Relaxed structures from a DFT study of the aqueous cleavage of the Si-O bond of Si(OH)3-OH by H2PO4⁻; 3 further explicit waters

They can include metastable forms and fragments. Learned potentials proposed many of the starting structures.

The reactants' complex (12 H, 11 O, 1 P and 1 Si atoms, charge -1, singlet), relaxed in B3LYP-D4 in a continuum of water:
25
pbc="F F F"
O -2.142 -0.386 -2.357
Si -0.67 -0.116 -1.701
O -0.904 1.17 -0.71
O 0.429 0.177 -2.862
O -0.139 -1.408 -0.826
O 3.082 0.771 2.343
P 1.801 0.536 1.62
O 0.638 0.419 2.713
O 1.897 -0.915 0.934
O 1.379 1.539 0.559
O 2.594 1.404 -1.862
O -1.809 -2.235 1.084
O -1.881 0.427 1.766
H -2.262 -1.141 -2.952
H -0.074 1.421 -0.205
H 1.287 0.598 -2.576
H -0.777 -1.786 -0.155
H -0.295 0.436 2.362
H 1.181 -1.111 0.276
H 3.372 0.829 -1.795
H 2.255 1.489 -0.932
H -2.658 -2.57 0.756
H -2.003 -1.335 1.437
H -2.545 0.972 2.214
H -1.755 0.814 0.869

The products' complex (12 H, 11 O, 1 P and 1 Si atoms, charge -1, singlet), relaxed in B3LYP-D4 in a continuum of water:
25
pbc="F F F"
O 2.236 0.799 1.273
Si 0.68 0.393 1.515
O 0.193 1.17 2.855
O 0.473 -1.218 1.699
O -2.32 2.088 2.653
O -0.177 0.89 0.196
P -1.568 0.804 -0.591
O -2.524 1.816 -0.034
O -2.151 -0.638 -0.209
O -1.231 0.872 -2.055
O -0.155 -2.401 -0.688
O 0.901 -0.706 -2.53
O 3.16 -0.138 -1.074
H 2.641 0.467 0.426
H -0.749 1.497 2.865
H 0.329 -1.757 0.885
H -2.98 1.507 3.062
H -2.472 2.005 1.673
H -1.542 -1.388 -0.444
H 0.299 -1.947 -1.442
H -0.22 -3.34 -0.917
H 0.984 -0.923 -3.47
H 0.132 -0.076 -2.453
H 3.69 0.52 -1.549
H 2.37 -0.296 -1.648

An intermediate (12 H, 11 O, 1 P and 1 Si atoms, charge -1, singlet), relaxed in B3LYP-D4 in a continuum of water:
25
pbc="F F F"
O -1.357 -0.127 -1.291
Si 0.304 -0.112 -1.495
O 0.194 -0.598 -3.162
O 1.171 -1.485 -1.003
O 1.129 1.298 -1.942
O 0.585 0.488 0.218
P -0.147 0.785 1.524
O -1.616 0.475 1.469
O 0.139 2.287 1.9
O 0.582 -0.024 2.674
O -2.105 -2.25 1.585
O 1.131 3.429 -0.22
O 0.674 -2.425 1.579
H -1.671 0.073 -0.387
H -0.479 -1.271 -3.331
H 1.305 -2.118 -1.723
H 1.195 1.409 -2.901
H -0.306 -2.539 1.55
H 0.519 2.809 1.11
H -2.022 -1.267 1.542
H -2.511 -2.502 0.742
H 1.126 2.69 -0.884
H 0.565 4.12 -0.599
H 0.909 -2.153 0.659
H 0.685 -0.991 2.387

An intermediate (12 H, 11 O, 1 P and 1 Si atoms, charge -1, singlet), relaxed in B3LYP-D4 in a continuum of water:
25
pbc="F F F"
O 0.651 -0.056 -1.328
Si 0.276 1.038 -0.131
O -1.095 0.777 0.752
O 0.966 2.555 -0.13
O -0.893 1.848 -1.494
O 1.403 0.418 1.065
P 2.186 -0.923 1.319
O 3.666 -0.438 1.756
O 2.267 -1.696 0.024
O 1.637 -1.628 2.528
O -2.963 0.414 -2.211
O -1.237 -1.648 -2.517
O -0.825 -0.67 3.074
H 1.296 -0.741 -1.006
H -0.975 0.272 1.594
H 1.702 2.631 0.495
H -1.722 1.325 -1.742
H 4.164 -0.027 1.03
H -2.473 -0.442 -2.33
H -3.568 0.262 -1.468
H 0.069 -1.079 2.925
H -1.367 -2.41 -1.933
H -0.528 -1.111 -2.083
H -1.19 2.743 -1.262
H -1.446 -1.413 3.074
